Relaxed structures from a DFT study of O on C's site next to a vacancy of Si in SiC (P63mc); 4H polytype, on the hexagonal site of C and the quasi-cubic site of Si

They can include metastable forms, forms that only their symmetry keeps from distorting, and reference structures, such as a clean host or a free molecule. Many lattices were held, and may come from another functional. Learned potentials proposed many of the starting structures, and made any amorphous part.

A supercell with the defect (79 C, 1 O and 79 Si atoms, charge +1, net moment 3 μB), relaxed in HSE06:
159
Lattice="-6.1558 10.6622 0 7.6948 -2.6655 -10.0772 -12.3116 -5.3311 0" pbc="T T T"
Si -4.587 -2.674 -10.064
Si 7.675 -2.655 -10.073
Si -3.051 -0.02 -10.064
Si -4.61 2.676 -10.063
Si 4.605 2.654 -10.063
Si -3.077 5.338 -10.076
C -6.157 -5.328 -8.186
C -3.075 -5.336 -8.19
C -7.699 -2.669 -8.184
C -4.606 -2.672 -8.183
C -1.533 -2.669 -8.186
C 1.54 -2.669 -8.184
C 4.616 -2.662 -8.185
C -9.212 0.017 -8.226
C -3.065 -0.004 -8.183
C 0.007 0.001 -8.187
C 3.078 -0.003 -8.184
C -7.697 2.638 -8.225
C -10.777 2.667 -8.186
C -4.613 2.669 -8.185
C -1.538 2.666 -8.19
C 1.545 2.67 -8.192
C -6.155 5.324 -8.192
C -3.076 5.335 -8.185
C 0.001 5.336 -8.188
C -6.145 -0.005 -7.961
Si -4.619 -6.216 -7.557
Si -6.153 -3.552 -7.558
Si -3.07 -3.559 -7.554
Si 0.003 -3.558 -7.557
Si -7.703 -0.903 -7.554
Si -4.587 -0.905 -7.551
Si -1.529 -0.892 -7.555
Si 1.539 -0.892 -7.557
Si 4.616 -0.889 -7.554
Si -9.24 1.781 -7.559
Si -6.146 1.789 -7.554
Si -3.074 1.774 -7.556
Si 0 1.778 -7.561
Si 3.076 1.771 -7.555
Si -7.695 4.44 -7.569
Si -4.613 4.444 -7.557
Si -1.54 4.441 -7.558
Si 1.538 4.445 -7.572
Si -3.077 7.111 -7.554
Si -0.008 7.113 -7.552
C -7.697 -6.22 -5.652
C -9.236 -3.559 -5.657
C -6.156 -3.55 -5.665
C -3.075 -3.558 -5.661
C -10.767 -0.884 -5.679
C -7.707 -0.894 -5.654
C -1.536 -0.89 -5.661
C 1.536 -0.889 -5.658
C -12.32 1.783 -5.651
C -9.232 1.775 -5.671
C -6.158 1.787 -5.654
C -3.078 1.777 -5.662
C 0 1.78 -5.665
C -10.774 4.443 -5.665
C -7.696 4.435 -5.673
C -4.618 4.442 -5.666
C -1.539 4.443 -5.666
C -6.155 7.106 -5.658
C -3.078 7.112 -5.651
C -4.606 -0.895 -5.649
Si -6.153 -5.324 -5.047
Si -7.696 -2.669 -5.038
Si -4.613 -2.668 -5.036
Si -1.54 -2.665 -5.04
Si -9.234 0.001 -5.037
Si -6.155 -0.001 -5.048
Si -3.073 0.001 -5.035
Si -0.002 0.004 -5.042
Si 3.074 -0.002 -5.042
Si -13.857 2.672 -5.023
Si -10.77 2.667 -5.045
Si -7.695 2.666 -5.036
Si -4.614 2.668 -5.037
Si -1.54 2.668 -5.041
Si 1.538 2.67 -5.046
Si -9.233 5.329 -5.042
Si -6.156 5.327 -5.044
Si -3.08 5.328 -5.047
Si 0.003 5.331 -5.049
Si -4.618 7.999 -5.042
C -10.774 -2.661 -3.155
C -12.305 0 -3.166
C -6.157 -0.004 -3.153
C -10.768 2.66 -3.163
C -12.311 5.337 -3.164
C -6.157 5.331 -3.151
C -3.085 5.328 -3.164
C -9.241 -5.333 -3.131
C -7.696 -2.671 -3.148
C -4.616 -2.667 -3.148
C -9.233 0 -3.149
C -3.078 0.002 -3.147
C -0.005 0.005 -3.149
C -13.87 2.677 -3.076
C -7.695 2.665 -3.148
C -4.618 2.664 -3.15
C -1.54 2.669 -3.149
C -9.233 5.328 -3.15
C -7.699 7.996 -3.15
C -4.621 8.003 -3.131
Si -15.417 3.57 -2.551
Si -10.787 -4.43 -2.527
Si -7.686 -4.445 -2.531
Si -12.313 -1.772 -2.523
Si -9.233 -1.776 -2.523
Si -6.154 -1.779 -2.523
Si -3.081 -1.774 -2.521
Si -13.851 0.866 -2.53
Si -10.771 0.889 -2.524
Si -7.691 0.887 -2.521
Si -4.62 0.887 -2.522
Si -1.545 0.896 -2.519
Si -12.29 3.566 -2.529
Si -9.232 3.552 -2.519
Si -6.154 3.553 -2.522
Si -3.081 3.554 -2.521
Si -10.77 6.221 -2.521
Si -7.697 6.219 -2.522
Si -4.615 6.214 -2.533
Si -6.174 8.894 -2.526
C -13.844 0.66 -0.695
O -15.637 3.695 -0.728
C -12.107 3.661 -0.694
C -10.784 -4.441 -0.628
C -12.304 -1.788 -0.625
C -9.23 -1.783 -0.625
C -6.161 -1.79 -0.625
C -10.76 0.882 -0.625
C -7.687 0.889 -0.623
C -4.622 0.882 -0.623
C -1.545 0.895 -0.622
C -3.09 3.545 -0.623
C -9.213 3.552 -0.622
C -6.144 3.566 -0.625
C -13.868 6.178 -0.633
C -10.767 6.234 -0.622
C -7.692 6.225 -0.624
C -4.593 6.258 -0.635
C -9.235 8.892 -0.624
C -6.168 8.897 -0.627
Si -10.77 -2.66 0.001
Si -7.701 -2.674 -0.002
Si -9.223 -0.003 -0.001
Si -6.159 -0.008 0
Si -3.083 0.004 0
Si -7.681 2.666 0
Si -4.622 2.657 0.001
Si -1.543 2.671 0
Si -9.234 5.328 -0.002
Si -6.156 5.34 -0.002
Si -15.418 5.373 -0.009
Si -7.711 7.998 0
Si -4.675 8 -0.01

A supercell with the defect (79 C, 1 O and 79 Si atoms, charge +1, net moment 1 μB), relaxed in HSE06:
159
Lattice="-6.1558 10.6622 0 7.6948 -2.6655 -10.0772 -12.3116 -5.3311 0" pbc="T T T"
Si -4.586 -2.671 -10.065
Si 7.673 -2.654 -10.073
Si -3.054 -0.026 -10.06
Si -4.618 2.667 -10.057
Si 4.61 2.664 -10.065
Si -3.08 5.333 -10.076
C -6.156 -5.327 -8.186
C -3.075 -5.335 -8.19
C -7.697 -2.666 -8.186
C -4.605 -2.671 -8.183
C -1.531 -2.669 -8.186
C 1.541 -2.668 -8.185
C 4.615 -2.662 -8.186
C -9.212 0.019 -8.228
C -3.062 -0.005 -8.18
C 0.008 0.001 -8.187
C 3.079 -0.001 -8.185
C -7.697 2.639 -8.224
C -10.777 2.668 -8.186
C -4.612 2.671 -8.181
C -1.537 2.666 -8.189
C 1.545 2.671 -8.193
C -6.154 5.324 -8.191
C -3.075 5.334 -8.185
C 0.001 5.337 -8.188
C -6.136 0.001 -7.981
Si -4.619 -6.215 -7.557
Si -6.151 -3.551 -7.558
Si -3.069 -3.558 -7.554
Si 0.003 -3.558 -7.557
Si -7.698 -0.898 -7.563
Si -4.586 -0.902 -7.552
Si -1.527 -0.892 -7.554
Si 1.541 -0.89 -7.558
Si 4.616 -0.887 -7.555
Si -9.24 1.782 -7.559
Si -6.145 1.79 -7.555
Si -3.073 1.774 -7.555
Si 0.001 1.779 -7.561
Si 3.078 1.773 -7.556
Si -7.695 4.44 -7.569
Si -4.612 4.445 -7.555
Si -1.539 4.441 -7.558
Si 1.539 4.446 -7.573
Si -3.077 7.111 -7.555
Si -0.008 7.113 -7.552
C -7.698 -6.219 -5.654
C -9.236 -3.557 -5.659
C -6.156 -3.552 -5.664
C -3.075 -3.558 -5.661
C -10.766 -0.883 -5.68
C -7.703 -0.892 -5.66
C -1.535 -0.89 -5.66
C 1.537 -0.889 -5.659
C -12.321 1.784 -5.651
C -9.233 1.776 -5.67
C -6.158 1.787 -5.655
C -3.078 1.777 -5.661
C 0 1.78 -5.665
C -10.774 4.443 -5.664
C -7.696 4.435 -5.673
C -4.617 4.443 -5.665
C -1.538 4.444 -5.665
C -6.155 7.106 -5.658
C -3.079 7.112 -5.654
C -4.606 -0.895 -5.65
Si -6.154 -5.327 -5.044
Si -7.694 -2.667 -5.04
Si -4.613 -2.669 -5.036
Si -1.54 -2.665 -5.04
Si -9.232 0.001 -5.039
Si -6.153 0 -5.048
Si -3.073 0.001 -5.035
Si -0.002 0.005 -5.042
Si 3.074 0 -5.043
Si -13.86 2.673 -5.026
Si -10.772 2.667 -5.043
Si -7.695 2.666 -5.036
Si -4.614 2.669 -5.037
Si -1.539 2.668 -5.04
Si 1.539 2.671 -5.047
Si -9.233 5.329 -5.041
Si -6.155 5.328 -5.043
Si -3.079 5.329 -5.046
Si 0.003 5.332 -5.049
Si -4.619 7.999 -5.044
C -10.774 -2.66 -3.155
C -12.305 0.002 -3.166
C -9.232 -0.001 -3.151
C -6.156 -0.004 -3.154
C -10.772 2.66 -3.158
C -12.313 5.331 -3.157
C -6.158 5.332 -3.15
C -3.084 5.33 -3.162
C -9.242 -5.332 -3.132
C -7.696 -2.671 -3.149
C -4.617 -2.67 -3.148
C -3.078 0.001 -3.147
C -0.006 0.005 -3.15
C -13.876 2.677 -3.083
C -7.696 2.665 -3.148
C -4.617 2.665 -3.149
C -1.54 2.67 -3.149
C -9.234 5.327 -3.149
C -7.7 7.996 -3.15
C -4.624 8.003 -3.132
Si -15.421 3.571 -2.553
Si -10.788 -4.429 -2.527
Si -7.688 -4.445 -2.53
Si -12.313 -1.771 -2.523
Si -9.232 -1.776 -2.523
Si -6.155 -1.779 -2.523
Si -3.082 -1.775 -2.521
Si -13.849 0.871 -2.53
Si -10.77 0.887 -2.523
Si -7.691 0.887 -2.522
Si -4.619 0.887 -2.522
Si -1.546 0.896 -2.52
Si -12.3 3.556 -2.522
Si -9.234 3.551 -2.518
Si -6.154 3.553 -2.522
Si -3.08 3.556 -2.521
Si -10.772 6.218 -2.519
Si -7.697 6.219 -2.521
Si -4.615 6.215 -2.533
Si -6.176 8.895 -2.526
C -13.836 0.683 -0.692
C -12.138 3.634 -0.672
O -15.644 3.699 -0.732
C -10.786 -4.44 -0.628
C -12.304 -1.787 -0.625
C -9.229 -1.784 -0.625
C -6.162 -1.79 -0.625
C -10.756 0.879 -0.624
C -7.686 0.889 -0.624
C -4.621 0.885 -0.623
C -1.547 0.896 -0.622
C -9.218 3.551 -0.622
C -6.144 3.567 -0.625
C -3.086 3.553 -0.623
C -13.87 6.176 -0.632
C -10.773 6.224 -0.622
C -7.694 6.224 -0.623
C -4.593 6.26 -0.635
C -9.238 8.889 -0.624
C -6.171 8.898 -0.627
Si -10.771 -2.66 0.001
Si -7.701 -2.675 -0.002
Si -9.221 -0.005 -0.001
Si -6.157 -0.007 -0.001
Si -3.084 0.003 0
Si -7.683 2.666 0
Si -4.621 2.661 0
Si -1.542 2.672 0
Si -9.235 5.326 -0.001
Si -6.156 5.341 -0.003
Si -15.421 5.373 -0.009
Si -7.712 7.997 0
Si -4.677 8.003 -0.012
